Relaxed surfaces of SiAsLi3Cd2 (P-4m2)

Miller indices refer to the conventional cell with roughly a = 4.5 Å, c = 6.3 Å. A slab's termination, or an adsorbate's site, needn't be the most stable one. Unless it was free, the lattice is the bulk crystal's, which may come from another functional.

A (101) slab (4 As, 8 Cd, 12 Li and 4 Si atoms), relaxed in r2SCAN with the first 11 atoms held:
28
Lattice="4.4525 0 0 0 7.8072 0 0 0 28.1137" pbc="T T F"
Li 2.226 1.264 11.659
Li 0 5.463 11.865
Si 0 2.729 12.676
As 2.226 6.632 12.676
Cd 0 0.168 13.609
Cd 2.226 4.019 13.572
Li 2.226 1.459 14.505
Li 2.226 6.531 15.316
Li 0 2.924 15.522
Si 0 0.189 16.334
As 2.226 4.093 16.334
Li 2.226 6.828 7.449
Li 2.226 3.851 8.093
As 2.226 1.359 8.928
Si 0 5.333 8.851
Li 0 0.132 8.985
Cd 0 2.784 9.881
Cd 2.226 6.468 10.001
Li 2.226 3.894 10.915
Cd 2.226 1.516 17.283
Cd 0 5.431 17.256
Li 2.226 6.78 17.989
Li 2.226 4.054 19.064
Li 0 0.276 19.187
Si 0 5.449 19.998
As 2.226 1.441 20.062
Cd 0 2.915 20.43
Cd 2.226 6.562 20.689

A (112) slab (5 As, 10 Cd, 15 Li and 5 Si atoms), relaxed in r2SCAN:
35
Lattice="6.2968 0 0 0 8.9876 0 0 0 23.6186" pbc="T T F"
Si 0.151 4.521 7.144
Li 1.469 2.133 7.193
Li 1.535 7.097 7.181
As 6.229 0.126 7.276
Li 3.09 4.601 7.292
Cd 4.878 2.446 7.621
Cd 5.189 6.704 7.678
Li 4.638 0.042 9.398
As 3.105 6.773 9.427
Cd 1.507 0.015 9.481
Cd 1.439 4.542 9.503
Si 3.05 2.32 9.586
Li 4.652 4.595 9.734
Li 0.162 2.203 9.813
Li 1.586 6.668 11.57
Si 0.033 0.164 11.809
Li 2.938 0.164 11.809
As 6.227 4.658 11.809
Cd 4.681 6.972 11.768
Cd 4.681 2.344 11.85
Li 1.586 2.648 12.048
Li 0.162 7.114 13.805
Li 4.652 4.722 13.885
Si 3.05 6.996 14.032
Cd 1.507 0.314 14.138
Cd 1.439 4.774 14.116
Li 4.638 0.286 14.22
As 3.105 2.543 14.192
Cd 5.189 2.612 15.94
Cd 4.878 6.87 15.997
As 6.229 0.202 16.343
Li 3.09 4.716 16.327
Li 1.535 2.219 16.437
Li 1.469 7.184 16.426
Si 0.151 4.795 16.475

A (101) slab (8 As, 16 Cd, 24 Li and 8 Si atoms), relaxed in r2SCAN with the first 26 atoms held:
56
Lattice="7.8072 0 0 0 8.905 0 0 0 29.0097" pbc="T T F"
Li 1.264 2.226 11.659
Li 1.264 6.679 11.659
Li 5.463 0 11.865
Li 5.463 4.453 11.865
Si 2.729 0 12.676
As 6.632 2.226 12.676
Si 2.729 4.453 12.676
As 6.632 6.679 12.676
Cd 0.168 0 13.609
Cd 4.019 2.226 13.572
Cd 0.168 4.453 13.609
Cd 4.019 6.679 13.572
Li 1.459 2.226 14.505
Li 1.459 6.679 14.505
Li 6.531 2.226 15.316
Li 6.531 6.679 15.316
Li 2.924 0 15.522
Li 2.924 4.453 15.522
Si 0.189 0 16.334
As 4.093 2.226 16.334
Si 0.189 4.453 16.334
As 4.093 6.679 16.334
Cd 1.48 2.226 17.23
Cd 1.48 6.679 17.23
Cd 5.436 0 17.266
Cd 5.436 4.453 17.266
Li 6.435 6.679 7.462
Li 3.918 2.226 8
Li 3.66 6.679 8.036
Li 0.085 0.068 8.573
Li 0.085 4.384 8.573
As 1.266 6.679 8.914
As 1.427 2.226 8.996
Si 5.241 4.567 8.968
Si 5.241 8.79 8.968
Cd 6.467 2.226 9.64
Cd 2.692 4.476 9.891
Cd 2.692 8.882 9.891
Cd 6.576 6.679 10.025
Li 3.942 2.226 10.794
Li 4.016 6.679 10.793
Li 6.723 2.226 17.995
Li 6.8 6.679 17.988
Li 3.994 2.226 18.864
Li 4.053 6.679 18.973
Li 0.317 0.016 19.113
Li 0.317 4.436 19.113
Si 5.467 0.073 20.11
Si 5.467 4.38 20.11
As 1.399 6.679 20.056
As 1.571 2.226 20.151
Cd 2.914 4.562 20.455
Cd 2.914 8.796 20.455
Cd 6.488 6.679 20.741
Cd 6.783 2.226 20.787
Li 4.124 2.226 21.545

A (100) slab (8 As, 16 Cd, 24 Li and 8 Si atoms), relaxed in r2SCAN:
56
Lattice="4.4525 0 0 0 12.8261 0 0 0 32.1901" pbc="T T F"
Li 2.226 11.064 7.023
Si 0 12.662 7.123
Cd 2.226 1.107 7.163
Li 0 1.717 9.113
As 2.226 3.332 9.218
As 2.226 9.463 9.333
Li 2.226 6.552 9.396
Cd 0 11.211 9.354
Li 2.226 12.685 9.533
Cd 0 4.618 9.87
Li 0 8.447 9.904
Cd 2.226 1.697 11.485
Si 0 0.028 11.61
Li 2.226 10.949 11.582
Li 2.226 4.718 11.689
Si 0 6.476 11.7
Cd 2.226 8.036 11.711
Li 2.226 0.071 13.64
Li 0 1.78 13.796
As 2.226 3.205 13.833
Cd 0 4.823 13.898
Li 2.226 6.458 13.93
As 2.226 9.677 13.903
Cd 0 11.344 13.87
Li 0 8.306 13.981
Cd 2.226 1.584 16.05
Si 0 0.032 16.134
Li 2.226 4.693 16.111
Si 0 6.445 16.056
Cd 2.226 7.997 16.141
Li 2.226 11.106 16.079
Li 0 1.893 18.209
Li 2.226 0.045 18.26
As 2.226 3.264 18.287
Cd 0 4.931 18.32
Cd 0 11.236 18.292
Li 0 8.193 18.394
As 2.226 9.618 18.357
Li 2.226 6.484 18.55
Si 0 0.062 20.49
Cd 2.226 1.623 20.479
Li 2.226 11.131 20.501
Li 2.226 4.536 20.609
Si 0 6.441 20.58
Cd 2.226 8.11 20.705
Li 0 2.034 22.286
Cd 0 11.031 22.32
Li 2.226 6.272 22.657
Li 2.226 0.139 22.794
Cd 0 4.798 22.836
As 2.226 3.05 22.857
As 2.226 9.745 22.972
Li 0 8.13 23.077
Cd 2.226 7.52 25.027
Si 0 6.249 25.067
Li 2.226 4.651 25.167

A (201) slab (5 As, 10 Cd, 15 Li and 5 Si atoms), relaxed in r2SCAN with the first 14 atoms held:
35
Lattice="4.4525 0 0 0 13.5769 0 0 0 25.4806" pbc="T T F"
As 2.226 8.357 10.93
Li 2.226 2.913 11.396
Cd 0 9.902 11.466
Si 0 4.598 11.981
Li 2.226 11.387 11.981
Cd 2.226 6.082 12.496
Li 0 13.071 12.566
As 2.226 0.839 13.033
Li 2.226 8.972 13.499
Cd 0 2.384 13.569
Li 2.226 3.868 14.084
Si 0 10.657 14.084
Cd 2.226 12.141 14.6
Li 0 5.553 14.669
Li 2.226 4.355 7.084
Si 0 5.913 7.71
Cd 2.226 7.099 8.115
Li 0 0.858 8.59
As 2.226 2.282 8.799
Cd 0 3.761 9.31
Li 2.226 10.646 9.281
Li 2.226 5.145 9.93
Si 0 12.086 10.033
Li 0 7.114 10.19
Cd 2.226 13.535 10.228
As 2.226 6.912 15.33
Cd 0 8.41 15.425
Li 2.226 1.364 15.517
Li 2.226 9.933 16.271
Si 0 3.221 16.5
Li 0 11.719 16.531
Cd 2.226 4.622 16.739
Cd 0 0.763 17.299
As 2.226 12.838 17.333
Li 2.226 2.25 18.126

A (110) slab (12 As, 24 Cd, 36 Li and 12 Si atoms), relaxed in r2SCAN with the first 30 atoms held:
84
Lattice="6.413 0 0 0 18.8904 0 0 0 26.9736" pbc="T T F"
Si 0 0 11.913
Li 0 3.148 11.913
As 3.207 3.148 11.913
Si 0 6.297 11.913
Li 0 9.445 11.913
As 3.207 9.445 11.913
Si 0 12.594 11.913
Li 0 15.742 11.913
As 3.207 15.742 11.913
Li 1.783 1.574 13.487
Cd 4.842 1.574 13.487
Cd 1.571 4.723 13.487
Li 4.63 4.723 13.487
Li 1.783 7.871 13.487
Cd 4.842 7.871 13.487
Cd 1.571 11.019 13.487
Li 4.63 11.019 13.487
Li 1.783 14.168 13.487
Cd 4.842 14.168 13.487
Cd 1.571 17.316 13.487
Li 4.63 17.316 13.487
Li 0 0 15.061
As 3.207 0 15.061
Si 0 3.148 15.061
Li 0 6.297 15.061
As 3.207 6.297 15.061
Si 0 9.445 15.061
Li 0 12.594 15.061
As 3.207 12.594 15.061
Si 0 15.742 15.061
Li 0.935 5.752 7.691
Li 0.935 12.049 7.692
Li 0.934 18.347 7.692
Cd 5.082 1.585 8.101
Cd 5.082 7.881 8.103
Cd 5.082 14.179 8.102
Li 2.915 3.651 8.226
Li 2.915 9.948 8.227
Li 2.915 16.246 8.226
Si 0.279 3.375 8.576
Si 0.28 9.672 8.576
Si 0.28 15.969 8.576
As 3.206 6.241 8.678
As 3.206 12.538 8.678
As 3.206 18.835 8.677
Cd 1.399 1.532 10.17
Cd 5.007 4.718 10.176
Cd 1.4 7.828 10.17
Cd 5.008 11.016 10.175
Cd 1.4 14.126 10.17
Cd 5.007 17.313 10.175
Li 1.8 4.9 10.51
Li 1.8 11.197 10.511
Li 1.8 17.494 10.51
Li 4.223 1.073 10.82
Li 4.223 7.369 10.821
Li 4.223 13.666 10.821
Li 2.19 4.221 16.153
Li 2.19 10.518 16.154
Li 2.19 16.814 16.153
Li 4.613 1.752 16.464
Li 4.613 8.049 16.463
Li 4.613 14.345 16.464
Cd 1.406 1.571 16.798
Cd 5.013 4.68 16.804
Cd 1.407 7.868 16.798
Cd 5.014 10.977 16.804
Cd 1.407 14.164 16.798
Cd 5.013 17.273 16.804
As 3.207 3.092 18.296
As 3.207 9.389 18.296
As 3.207 15.685 18.296
Si 6.135 0.227 18.397
Si 6.135 6.524 18.396
Si 6.135 12.82 18.397
Li 3.499 0.501 18.745
Li 3.499 6.797 18.745
Li 3.499 13.094 18.746
Cd 1.331 4.732 18.873
Cd 1.331 11.029 18.873
Cd 1.331 17.326 18.873
Li 5.478 2.603 19.283
Li 5.478 8.9 19.282
Li 5.478 15.196 19.283
